Relaxed surfaces of B3N3CH2 (Pmm2)

Miller indices refer to the conventional cell with roughly a = 2.5 Å, b = 13.6 Å, c = 4.3 Å. A slab's termination, or an adsorbate's site, needn't be the most stable one. Unless it was free, the lattice is the bulk crystal's, which may come from another functional.

A (010) slab (6 B, 2 C, 4 H and 6 N atoms), relaxed in r2SCAN+rVV10 with the first 8 atoms held:
18
Lattice="2.5062 0 0 0 4.3296 0 0 0 24.0576" pbc="T T F"
B 0 1.439 9.85
N 1.253 2.16 9.85
B 1.253 3.603 9.85
N 0 4.324 9.85
B 1.253 0.722 13.108
N 0 1.443 13.11
B 0 2.887 13.109
N 1.253 3.608 13.107
B 1.253 0.718 6.575
N 0 1.439 6.574
B 0 2.883 6.575
N 1.253 3.603 6.573
H 0 0.038 15.736
H 1.253 2.2 15.748
C 1.253 2.869 16.618
C 0 3.709 16.613
H 0 0.044 17.485
H 1.253 2.214 17.498
